Relaxed surfaces of Bi3Te4In (R-3m)

Miller indices refer to the conventional cell with roughly a = 4.4 Å, c = 96.5 Å. A slab's termination, or an adsorbate's site, needn't be the most stable one. Unless it was free, the lattice is the bulk crystal's, which may come from another functional.

A (0001) slab (6 Bi, 2 In and 8 Te atoms), relaxed in r2SCAN+rVV10:
16
Lattice="4.3899 0 0 -2.195 3.8018 0 0 0 43.6778" pbc="T T F"
Te 0 0 7.273
Bi 0 2.535 8.978
Te 2.195 1.267 11.054
In 0 0 12.833
Te 0 2.535 14.637
Bi 2.195 1.267 16.667
Te 0 0 18.419
Bi 0 2.535 21.001
Bi 2.195 1.267 22.676
Te 0 0 25.259
Bi 0 2.535 27.011
Te 2.195 1.267 29.041
In 0 0 30.845
Te 0 2.535 32.623
Bi 2.195 1.267 34.7
Te 0 0 36.405

A (1 0 -1 10) slab (18 Bi, 6 In and 24 Te atoms), relaxed in r2SCAN+rVV10 with the first 16 atoms held:
48
Lattice="4.3899 0 0 0 34.4864 0 0 0 24.6401" pbc="T T F"
In 2.195 9.805 10.766
Te 0 26.838 10.849
Te 0 11.923 11.292
Bi 2.195 29.187 11.284
Bi 2.195 14.313 11.71
Te 0 31.285 11.817
Bi 2.195 34.173 12.038
Te 0 16.381 12.255
Te 2.195 19.503 12.385
Bi 0 1.71 12.602
Te 2.195 4.598 12.823
Bi 0 21.571 12.93
Te 2.195 23.961 13.348
Bi 0 6.697 13.357
Te 2.195 9.046 13.791
In 0 26.078 13.874
In 0 8.186 7.293
Te 2.195 25.264 7.415
Te 2.195 10.335 7.859
Bi 0 27.37 7.888
Te 2.195 29.654 8.311
Bi 0 12.714 8.383
Te 2.195 14.796 8.619
Te 0 18.104 8.735
Bi 0 32.351 8.896
Bi 2.195 34.427 9.017
Te 0 3.051 9.435
Bi 2.195 19.928 9.439
Bi 2.195 5.033 9.772
Te 0 22.585 10.003
In 2.195 24.534 10.169
Te 0 7.575 10.337
Te 2.195 28.308 14.304
In 0 11.35 14.471
Te 2.195 13.299 14.638
Bi 0 30.85 14.868
Bi 0 15.955 15.202
Te 2.195 32.833 15.205
Bi 0 1.456 15.623
Bi 2.195 3.533 15.744
Te 2.195 17.779 15.905
Te 0 21.087 16.021
Te 0 6.229 16.329
Bi 2.195 23.169 16.257
Bi 2.195 8.513 16.752
Te 0 25.549 16.781
Te 0 10.62 17.225
In 2.195 27.697 17.347

A (1 1 -2 27) slab (36 Bi, 12 In and 48 Te atoms), relaxed in r2SCAN+rVV10:
96
Lattice="7.6036 0 0 -1.2673 37.6691 0 0 0 25.5356" pbc="T T F"
In -0.142 7.772 7.144
Bi 1.393 12.157 7.627
Bi 3.81 28.855 7.623
Bi 5.2 33.145 7.795
Te 7.504 0.797 7.901
Te 2.496 9.464 7.936
Te 0.985 5.003 8.122
Te 2.102 17.463 8.064
Te 4.926 26.134 8.112
Te 6.272 30.318 8.134
Te 3.796 13.569 8.306
Te 3.344 21.675 8.274
In 3.733 6.475 8.671
Bi 2.247 2.274 8.858
Bi -0.273 35.009 8.86
Bi 4.404 18.999 8.979
In 5.943 23.117 8.984
Bi 4.988 11.066 9.301
Bi -0.051 27.494 9.401
Bi 1.236 32.403 9.475
Te 2.517 37.257 9.74
Te 6.11 16.164 9.819
Te 6.402 8.084 10.018
Te 1.178 24.8 10.039
Te 5.057 3.877 10.149
Te 0.001 12.433 10.213
Te -0.293 20.543 10.237
Te 2.472 29.126 10.201
Bi 3.795 33.743 10.385
Bi 6.296 0.971 10.551
Bi 0.952 17.508 10.713
In 0.036 5.467 10.773
In 2.31 21.889 10.939
Bi 3.738 26.271 10.941
Bi 1.227 9.742 11.04
Bi 5.056 31.164 11.395
Te 2.657 6.893 11.606
Te -1.207 35.966 11.567
Te 2.403 14.944 11.722
Te 1.363 2.652 11.759
Te 3.682 19.302 11.929
Te 4.946 23.639 11.861
Te 3.842 11.264 11.978
Te 6.294 27.895 11.997
Bi -0.008 32.604 12.217
Bi 4.952 16.305 12.573
Bi 1.366 37.478 12.568
In 3.845 4.415 12.659
In 6.293 20.592 12.877
Bi 5.186 8.702 12.963
Bi -0.099 25.198 12.968
Bi 1.275 30.072 13.318
Te 2.577 34.781 13.538
Te 6.456 5.705 13.607
Te 6.296 13.743 13.557
Te 5.192 1.368 13.675
Te 0.132 10.063 13.814
Te 1.172 22.355 13.777
Te -0.123 18.114 13.93
Te 2.474 26.71 13.969
Bi 3.815 31.512 14.141
Bi 1.308 15.265 14.496
In 0.225 3.118 14.596
Bi 5.133 36.406 14.595
Bi 1.583 7.499 14.822
In 2.499 19.54 14.763
Bi 3.842 24.036 14.984
Bi 5.076 28.933 15.151
Te 2.828 4.464 15.298
Te 2.534 12.574 15.322
Te 6.399 33.55 15.335
Te 5.081 21.13 15.387
Te 1.357 0.207 15.497
Te 3.736 16.923 15.518
Te 4.028 8.843 15.717
Te 6.354 25.42 15.796
Bi 0.031 30.274 16.06
Bi 1.318 35.182 16.135
Bi 5.15 13.941 16.234
In 4.195 1.89 16.551
Bi 5.734 6.008 16.556
Bi 0.287 22.733 16.678
Bi 1.54 27.667 16.676
In 6.405 18.532 16.864
Te 6.342 11.438 17.23
Te 6.794 3.332 17.262
Te 1.55 20.004 17.413
Te 2.599 32.358 17.402
Te 3.945 36.542 17.424
Te 0.433 7.544 17.472
Te 0.038 15.543 17.6
Te 2.634 24.21 17.635
Bi 3.671 29.531 17.74
Bi 1.142 12.85 17.909
Bi 5.061 33.821 17.913
In 2.677 17.235 18.391

A (1 0 -1 16) slab (24 Bi, 8 In and 32 Te atoms), relaxed in r2SCAN+rVV10 with the first 32 atoms held:
64
Lattice="4.3899 0 0 0 37.9452 0 0 0 24.5658" pbc="T T F"
Te 0 16.477 10.443
Te 2.195 33.07 10.449
Bi 0 11.505 10.588
Bi 2.195 18.638 10.577
Te 0 21.026 10.566
Bi 0 35.203 10.599
Te 2.195 37.629 10.565
In 0 1.862 10.687
In 2.195 23.241 10.665
Te 2.195 4.077 10.786
Bi 0 6.465 10.776
Bi 2.195 13.598 10.764
Te 0 25.419 10.788
Bi 2.195 27.845 10.753
Te 2.195 8.626 10.909
Te 0 29.979 10.904
Te 2.195 18.508 13.657
Te 0 35.101 13.662
Te 0 1.716 13.778
Bi 2.195 13.537 13.801
Bi 0 20.669 13.79
Te 2.195 23.058 13.779
Bi 2.195 37.235 13.813
In 2.195 3.894 13.9
In 0 25.272 13.879
Te 0 6.108 14
Bi 2.195 8.497 13.989
Bi 0 15.629 13.978
Te 2.195 27.45 14.001
Bi 0 29.876 13.967
Te 0 10.658 14.122
Te 2.195 32.01 14.117
Te 0 31.003 7.196
Te 0 35.683 7.186
Te 2.195 14.208 7.263
Bi 0 16.228 7.481
Te 2.195 18.739 7.535
In 0 20.966 7.509
Bi 2.195 32.934 7.475
Te 0 1.778 7.593
Bi 0 11.271 7.586
Bi 2.195 4.163 7.74
Te 0 6.286 7.667
Te 2.195 23.358 7.693
In 2.195 37.531 7.691
Bi 0 25.608 7.789
Te 2.195 27.846 7.805
Bi 2.195 9.182 7.893
Bi 2.195 17.953 16.673
Bi 0 1.526 16.777
Bi 2.195 22.972 16.826
Te 2.195 37.233 16.761
Te 2.195 3.776 16.873
Te 0 20.848 16.898
In 2.195 27.548 16.875
Te 2.195 8.396 17.031
Bi 0 15.863 16.98
Te 0 25.357 16.973
In 0 6.169 17.057
Bi 0 10.906 17.085
Bi 2.195 32.146 17.091
Te 2.195 12.926 17.303
Te 0 29.397 17.38
Te 0 34.077 17.37

A (10-14) slab (18 Bi, 6 In and 24 Te atoms), relaxed in r2SCAN+rVV10 with the first 16 atoms held:
48
Lattice="4.3899 0 0 0 32.4717 0 0 0 24.9196" pbc="T T F"
In 0 7.743 11.048
Te 2.195 16.261 10.985
Te 0 23.755 11.084
Bi 2.195 31.914 11.077
Te 0 2.213 11.922
Te 2.195 9.695 12.023
Bi 0 18.161 11.968
Bi 2.195 25.953 12.019
Bi 2.195 4.145 12.9
Te 2.195 20.403 12.897
Bi 0 11.937 12.952
Te 0 27.885 12.997
Te 0 6.343 13.836
Bi 2.195 30.656 13.842
Te 2.195 13.836 13.934
In 0 22.355 13.871
In 2.195 7.106 7.047
Te 0 15.728 7.109
Te 2.195 23.013 7.45
Bi 0 31.898 7.449
Te 2.195 1.402 7.861
Bi 2.195 17.328 8.196
Te 0 8.918 8.283
Bi 0 24.946 8.361
Bi 0 3.482 9.306
Bi 2.195 11.116 9.323
Te 0 19.777 9.298
Te 2.195 27.138 9.362
Te 2.195 5.545 9.889
Bi 0 30.157 9.925
In 2.195 21.603 9.966
Te 0 13.056 10.052
Te 0 17.042 14.868
In 2.195 8.495 14.954
Te 2.195 24.552 15.031
Bi 0 32.412 14.995
Te 2.195 2.96 15.557
Te 0 10.321 15.622
Bi 2.195 18.981 15.596
Bi 0 26.616 15.614
Bi 0 5.152 16.559
Te 0 21.179 16.637
Bi 2.195 12.769 16.724
Te 2.195 28.696 17.059
Te 2.195 7.085 17.47
Bi 0 30.671 17.471
Te 0 14.37 17.811
In 2.195 22.992 17.873

A (1 0 -1 10) slab (18 Bi, 6 In and 24 Te atoms), relaxed in r2SCAN+rVV10:
48
Lattice="4.3899 0 0 0 34.4864 0 0 0 24.9382" pbc="T T F"
Te 0 6.77 7.076
Bi 2.195 24.359 7.388
Te 0 26.345 7.47
Bi 2.195 8.603 7.709
Te 0 11.363 8.041
In 2.195 13.274 8.735
Bi 2.195 28.708 8.656
Te 0 30.778 8.841
Te 0 15.595 8.953
In 2.195 33.158 9.476
Bi 2.195 17.73 9.553
Te 0 0.705 9.767
Te 0 20.032 9.915
Bi 2.195 23.178 10.186
Bi 2.195 3.087 10.399
Te 2.195 8.239 10.667
Te 0 5.125 10.837
Bi 0 10.34 11.023
Bi 0 25.118 11.013
Te 2.195 27.824 11.436
Te 2.195 12.698 11.67
In 0 14.891 12.067
Bi 0 29.936 12.134
Te 2.195 32.229 12.431
Te 2.195 17.186 12.507
Bi 0 19.479 12.804
In 0 0.037 12.871
Te 2.195 2.23 13.268
Te 2.195 21.59 13.502
Bi 0 4.588 13.915
Bi 0 24.296 13.925
Te 0 9.803 14.101
Te 2.195 6.689 14.271
Bi 2.195 11.841 14.539
Bi 2.195 26.237 14.752
Te 0 29.382 15.023
Te 0 14.223 15.172
Bi 2.195 31.684 15.386
In 2.195 16.256 15.462
Te 0 33.819 15.985
Te 0 18.636 16.097
In 2.195 1.654 16.203
Bi 2.195 20.707 16.282
Te 0 3.565 16.897
Bi 2.195 6.325 17.229
Te 0 23.07 17.469
Bi 2.195 25.055 17.55
Te 0 8.158 17.863

A (10-17) slab (18 Bi, 6 In and 24 Te atoms), relaxed in r2SCAN+rVV10 with the first 18 atoms held:
48
Lattice="4.3899 0 0 -2.195 33.2777 0 0 0 25.1125" pbc="T T F"
Te 2.195 17.447 10.554
Te 2.195 6.709 10.894
Bi 0 29.693 11.112
In 0 19.497 11.302
Bi 0 9.041 11.564
Te 2.195 32.542 11.639
Te 2.195 21.587 12.039
Te 2.195 11.04 12.326
Bi 2.195 1.294 12.392
Bi 0 23.877 12.72
Te 0 14.13 12.786
Te 0 3.583 13.074
Bi 2.195 16.129 13.548
Te 2.195 25.906 13.474
In 2.195 5.673 13.81
Bi 0 28.755 14.001
Te 0 18.461 14.218
Te 0 7.723 14.558
Te 0 5.576 7.246
Bi 2.195 29.326 7.481
In 2.195 18.373 7.635
Te 0 31.321 7.727
Bi 2.195 7.646 8.022
Te 0 20.495 8.449
Te 0 9.8 8.717
Bi 0 0.337 8.93
Te 2.195 13.058 9.047
Bi 2.195 22.654 9.241
Te 2.195 2.422 9.395
Te 0 24.777 9.825
Bi 0 14.828 9.898
In 0 4.742 9.965
Bi 2.195 27.85 10.142
Bi 2.195 30.598 14.97
In 2.195 20.429 15.147
Bi 2.195 10.342 15.214
Te 2.195 0.393 15.288
Te 0 22.748 15.717
Bi 0 2.516 15.872
Te 0 12.112 16.066
Bi 2.195 24.833 16.182
Te 2.195 15.37 16.396
Te 2.195 4.675 16.663
Bi 0 17.525 17.09
Te 0 27.127 17.385
In 0 6.797 17.477
Bi 2.195 29.122 17.631
Te 2.195 19.594 17.866

A (1 1 -2 15) slab (30 Bi, 10 In and 40 Te atoms), relaxed in r2SCAN+rVV10 with the first 30 atoms held:
80
Lattice="7.6036 0 0 -1.2673 33.8993 0 0 0 24.6916" pbc="T T F"
Te 1.267 6.123 10.531
Bi 3.802 33.27 10.54
Bi 0 26.85 10.663
Te 0 13.822 10.845
Te 3.802 20.823 10.921
In 3.802 7.843 11.119
Te 2.535 28.511 11.231
Te 0 1.836 11.383
In 6.336 22.503 11.496
Te 6.336 9.524 11.694
Te 2.535 16.524 11.77
Bi 2.535 3.497 11.952
Te 1.267 24.223 12.084
Bi 5.069 30.975 12.075
Bi 5.069 18.154 12.328
Bi 1.267 11.481 12.364
Te 5.069 5.412 12.607
Bi 0 32.56 12.617
Bi 3.802 26.139 12.74
Te 3.802 13.111 12.922
Te 0 20.112 12.997
In 0 7.133 13.196
Te 6.336 27.8 13.308
Te 3.802 1.125 13.46
In 2.535 21.792 13.572
Te 2.535 8.813 13.771
Te 6.336 15.814 13.846
Bi 6.336 2.786 14.029
Te 5.069 23.513 14.161
Bi 1.267 30.265 14.152
Te 0.013 3.508 7.181
Te 6.19 11.162 7.419
In 6.264 24.001 7.377
Te 2.454 18.159 7.607
Bi 2.381 4.932 7.965
Te 1.081 25.883 8.029
Bi 5.226 32.083 8.183
Bi 1.304 12.788 8.38
Bi 4.879 19.604 8.379
Te 5.276 7.011 8.506
Te 3.758 14.44 8.648
Bi 3.806 27.588 8.776
Bi 0.974 0.287 8.917
Te -0.111 21.641 8.93
In 7.151 9.154 9.019
Te 6.282 29.374 9.003
Te 3.789 2.656 9.181
In 2.349 23.365 9.268
Te 2.327 10.219 9.516
Te 6.258 17.3 9.632
Bi 6.319 4.43 9.695
Bi 1.229 31.769 9.96
Bi 5.049 12.304 10.088
Te 5.024 25.144 10.081
Bi 1.288 18.771 10.18
Bi 5.049 10.865 14.512
Te 1.312 4.491 14.61
Bi 1.287 17.332 14.603
Bi 3.84 31.766 14.731
Bi 0.017 25.206 14.997
Te 0.078 12.335 15.06
Te 4.009 19.416 15.176
In 3.987 6.27 15.423
Te 2.547 26.98 15.51
Te 0.054 0.262 15.689
In 6.789 20.481 15.672
Te 6.447 7.995 15.762
Bi 5.362 29.349 15.775
Bi 2.53 2.047 15.916
Te 2.578 15.195 16.044
Te 1.061 22.625 16.186
Bi 1.457 10.031 16.312
Bi 5.033 16.848 16.311
Bi -0.157 31.452 16.509
Te 5.255 3.752 16.663
Bi 3.956 24.703 16.726
Te 3.882 11.477 17.085
In 0.073 5.635 17.315
Te 0.146 18.473 17.272
Te 6.323 26.128 17.511

A (1 1 -2 21) slab (36 Bi, 12 In and 48 Te atoms), relaxed in r2SCAN+rVV10 with the first 34 atoms held:
96
Lattice="7.6036 0 0 -1.2673 35.5639 0 0 0 26.1155" pbc="T T F"
Te 0 21.067 10.967
Te 0 1.208 11.189
Bi 5.069 11.621 11.31
Te 6.336 16.699 11.309
Bi 5.069 31.964 11.32
Bi 3.802 27.083 11.415
In 3.802 7.205 11.628
In 2.535 22.669 11.735
Bi 2.535 2.791 11.947
Bi 0 33.474 12.043
Te 0 13.175 12.054
Bi 1.267 18.253 12.053
Te 6.336 28.666 12.174
Te 6.336 8.807 12.396
Te 5.069 24.309 12.52
Te 5.069 4.617 12.822
Te 3.802 20.119 12.947
Te 3.802 0.26 13.169
Bi 1.267 10.673 13.289
Te 2.535 15.751 13.288
Bi 1.267 31.016 13.299
Bi 0 26.135 13.395
In 0 6.257 13.608
In 6.336 21.721 13.714
Bi 6.336 1.843 13.927
Te 3.802 12.227 14.034
Bi 5.069 17.305 14.033
Bi 3.802 32.526 14.023
Te 2.535 27.718 14.153
Te 2.535 7.859 14.375
Te 1.267 23.36 14.5
Te 1.267 3.669 14.802
Te 0 19.171 14.926
Te 6.336 34.875 15.148
Te 7.401 3.256 7.189
Te 6.2 18.818 7.354
Bi 5.177 13.523 7.58
Bi 5.158 33.537 7.574
In 3.687 9.142 7.675
Bi 3.87 29.18 7.724
In 2.451 24.633 7.751
Bi 2.25 4.612 8.099
Te 0.001 14.979 8.062
Te 6.293 30.73 8.126
Bi 1.069 20.15 8.232
Te 6.29 10.879 8.29
Te 5.031 26.53 8.442
Bi -0.366 35.506 8.482
Te 4.869 6.505 8.96
Te 3.641 2.207 9.126
Te 3.631 22.104 9.067
Te 2.419 17.767 9.268
Bi 1.22 33.032 9.319
Bi 1.211 12.662 9.423
In -0.083 8.213 9.585
Bi 0.025 28.102 9.606
In 6.203 23.685 9.7
Bi 6.218 3.831 9.815
Bi 5.065 19.2 9.979
Te 3.799 14.196 10.098
Bi 3.782 34.441 10.123
Te 2.55 29.744 10.294
Te 2.61 9.782 10.487
Te 1.283 25.446 10.528
Te 1.195 5.477 10.774
Bi 5.066 30.061 15.266
Bi 5.181 9.885 15.394
Te 6.425 14.862 15.357
In 3.961 5.428 15.593
In 2.522 20.818 15.634
Bi 3.932 25.065 15.583
Bi 2.487 1.016 16.006
Te 0.134 11.212 16.036
Bi 0.002 31.543 15.999
Te 6.411 26.672 16.13
Bi 1.36 16.241 16.278
Te 5.026 22.276 16.327
Te 6.518 6.656 16.498
Te 5.076 2.593 16.731
Bi 1.555 29.088 16.848
Bi 1.724 8.569 17.236
Te 4.13 18.354 17.167
Te 2.519 33.857 17.226
Te 2.668 13.91 17.341
Bi 0.257 23.959 17.321
In 0.583 4.545 17.481
Bi 6.301 0.065 17.664
In 6.916 19.237 17.7
Bi 3.614 31.073 17.733
Bi 5.059 15.624 17.86
Te 4.032 10.174 18.03
Te 2.619 25.484 18.158
Te 2.865 5.977 18.29
Te 1.241 21.251 18.297
Te 1.064 2.022 18.618
Te 0.244 17 19.025

A (1 1 -2 21) slab (36 Bi, 12 In and 48 Te atoms), relaxed in r2SCAN+rVV10 with the first 34 atoms held:
96
Lattice="7.6036 0 0 -1.2673 35.5639 0 0 0 26.2126" pbc="T T F"
Te 1.267 1.772 11.064
Te 0 17.274 11.189
Te 6.336 32.979 11.411
Bi 5.069 7.828 11.532
Te 6.336 12.906 11.53
Bi 5.069 28.171 11.542
Bi 3.802 23.29 11.637
In 3.802 3.412 11.85
In 2.535 18.876 11.956
Bi 1.267 34.562 12.169
Te 0 9.382 12.276
Bi 1.267 14.46 12.275
Bi 0 29.681 12.265
Te 6.336 24.873 12.396
Te 6.336 5.014 12.617
Te 5.069 20.516 12.742
Te 5.069 0.824 13.044
Te 3.802 16.326 13.169
Te 2.535 32.03 13.39
Bi 1.267 6.88 13.511
Te 2.535 11.958 13.51
Bi 1.267 27.223 13.521
Bi 0 22.342 13.617
In 0 2.464 13.83
In 6.336 17.928 13.936
Bi 5.069 33.613 14.149
Bi 3.802 28.733 14.244
Te 3.802 8.434 14.256
Bi 5.069 13.511 14.254
Te 2.535 23.925 14.375
Te 2.535 4.065 14.597
Te 1.267 19.567 14.721
Te 0 35.44 15.024
Te 0 15.377 15.148
Te 6.187 35.078 7.439
Te 6.076 14.993 7.505
Te -0.396 19.364 7.484
Bi 5.2 9.802 7.842
In 2.324 20.783 7.818
Bi 5.181 29.752 7.803
In 3.689 5.361 7.903
Bi 3.925 25.387 7.983
Bi 0.734 16.694 8.246
Te 0.031 11.24 8.327
Bi 2.293 0.879 8.36
Te 6.34 26.972 8.36
Te 6.275 7.135 8.52
Te 5.092 22.815 8.694
Bi -0.342 31.722 8.704
Te 4.913 2.745 9.193
Te 3.631 18.344 9.328
Te 2.42 34.029 9.356
Te 2.357 14.017 9.507
Bi 1.24 29.252 9.55
Bi 1.227 8.894 9.655
In -0.07 4.454 9.807
Bi 0.001 24.26 9.811
Bi 6.263 0.073 10.062
Bi 4.923 15.329 10.119
In 6.142 19.594 10.101
Te 3.804 10.414 10.365
Bi 3.801 30.658 10.356
Te 2.591 25.949 10.542
Te 2.62 5.996 10.72
Te 1.232 21.622 10.693
Te 6.279 10.978 15.436
Te 6.319 31.067 15.36
Bi 5.069 26.274 15.502
Bi 5.166 6.084 15.608
In 3.956 1.621 15.829
In 2.606 17.06 15.768
Bi 3.958 21.39 15.843
Bi 1.343 12.515 16.155
Bi -0.001 27.768 16.221
Bi 1.209 32.773 16.228
Te 0.114 7.412 16.257
Te 6.473 22.88 16.357
Te 5.149 18.507 16.517
Te 6.523 2.858 16.715
Te 3.802 34.354 16.949
Bi 1.55 25.326 17.107
Te 3.733 14.259 17.173
Bi 1.708 4.766 17.456
Te 2.497 10.153 17.514
Te 2.503 30.083 17.46
Bi 0.477 20.137 17.629
In 0.594 0.749 17.703
Bi 4.879 11.677 17.926
Bi 5.028 31.825 17.883
In 6.547 16.058 18.031
Bi 3.619 27.303 17.965
Te 4.017 6.378 18.246
Te 1.661 17.548 18.412
Te 2.72 21.908 18.391
Te 2.857 2.191 18.533
Te -0.205 33.789 18.838

A (01-12) slab (18 Bi, 6 In and 24 Te atoms), relaxed in r2SCAN+rVV10:
48
Lattice="4.3899 0 0 0 32.1736 0 0 0 25.389" pbc="T T F"
Te 0 10.45 7.159
Bi 2.195 26.496 7.515
Te 0 16.863 7.685
Bi 2.195 0.969 7.915
In 0 22.794 8.052
Te 2.195 6.667 8.255
Te 0 28.178 8.541
Te 0 2.785 8.741
Bi 2.195 11.969 8.769
Bi 2.195 18.333 8.957
In 0 8.419 9.102
Te 2.195 24.493 9.643
Bi 2.195 30.889 9.987
Te 0 13.757 10.223
Te 0 20.747 10.349
Bi 2.195 4.747 10.479
Te 2.195 9.884 10.914
Bi 0 26.377 11.25
Te 2.195 16.835 11.511
Bi 0 0.097 11.555
In 2.195 22.113 11.865
Te 0 6.277 11.986
Bi 0 11.953 12.496
Te 2.195 27.976 12.483
Te 2.195 2.401 12.906
Bi 0 18.424 12.893
Te 0 24.1 13.403
In 2.195 8.263 13.524
Bi 0 30.28 13.834
Te 2.195 13.542 13.878
Bi 0 4 14.139
Te 2.195 20.492 14.475
Bi 2.195 25.629 14.91
Te 0 9.629 15.04
Te 0 16.619 15.166
Bi 2.195 31.661 15.402
Te 2.195 5.883 15.746
In 0 21.958 16.287
Bi 2.195 12.044 16.432
Bi 2.195 18.408 16.62
Te 0 27.592 16.648
Te 0 2.199 16.848
Te 2.195 23.71 17.134
In 0 7.583 17.337
Bi 2.195 29.408 17.474
Te 0 13.514 17.704
Bi 2.195 3.88 17.874
Te 0 19.926 18.23

A (1 1 -2 15) slab (30 Bi, 10 In and 40 Te atoms), relaxed in r2SCAN+rVV10:
80
Lattice="7.6036 0 0 -1.2673 33.8993 0 0 0 24.8072" pbc="T T F"
Te 4.844 2.568 7.418
Bi 1.53 8.632 7.531
In -0.133 4.336 7.721
Bi 0.189 30.347 7.767
Te 3.878 10.218 7.863
Te 2.4 32.201 7.858
Bi 3.91 23.427 8.04
Te -0.509 17.539 8.151
Te 2.68 6.123 8.497
Te 6.237 25.076 8.468
In 1.912 19.333 8.565
Bi 6.358 0.442 8.715
Te 5.985 13.283 8.748
Bi 1.318 27.778 8.992
Te 4.991 20.974 9.332
Bi 5.079 7.989 9.405
Bi 0.661 15.01 9.357
Te 1.216 1.966 9.501
Bi 3.875 29.241 9.636
Te 0.117 9.567 9.948
Bi -0.068 22.734 9.889
In 3.974 3.566 9.977
Te 3.47 16.884 10.127
Te -1.176 31.548 10.073
Te 2.478 24.383 10.388
Te 6.467 5.179 10.573
Bi 1.411 33.032 10.597
In 6.033 18.215 10.688
Te 2.291 12.467 10.781
Bi 5.079 26.816 11.015
Bi 4.709 14.04 11.249
Bi 1.382 7.179 11.367
Te 5.189 1.04 11.509
Te 1.062 20.15 11.457
Bi 0.021 28.327 11.666
Bi 3.623 21.873 11.866
Te 3.96 8.678 12.02
In 0.128 2.878 12.084
Te -0.117 15.927 12.128
Te 2.698 30.64 12.132
Te 2.652 4.47 12.679
In 2.407 17.52 12.723
Te 6.173 23.657 12.676
Te 6.178 11.72 12.788
Bi 5.247 32.424 12.941
Bi 1.246 25.97 13.141
Te 4.949 19.357 13.298
Te 1.473 0.248 13.35
Bi 1.153 13.219 13.441
Bi 5.429 6.358 13.558
Bi 3.792 27.481 13.792
Te 0.243 7.931 14.026
In 4.105 2.183 14.119
Te 3.671 15.219 14.234
Bi -0.144 21.265 14.211
Te 6.393 29.914 14.419
Te 6.668 3.514 14.68
Te 2.443 22.749 14.734
In 6.164 16.832 14.83
Te 2.417 10.83 14.859
Bi 1.335 31.563 14.918
Bi 4.996 25.056 15.171
Te 1.319 18.432 15.306
Bi 5.059 12.409 15.402
Bi 1.874 5.388 15.45
Te 3.88 33.323 15.476
Bi -0.051 26.519 15.815
Te 4.153 7.114 16.06
Bi 3.78 19.956 16.092
In 0.623 1.065 16.242
Te -0.146 14.275 16.311
Te 2.634 29.221 16.339
Te 3.043 2.859 16.656
Bi 4.961 30.87 16.767
Te 6.26 10.18 16.944
Te 6.47 22.096 16.949
Bi 1.078 23.95 17.041
In 2.667 16.061 17.086
Bi 1.004 11.765 17.276
Te 5.295 17.83 17.389
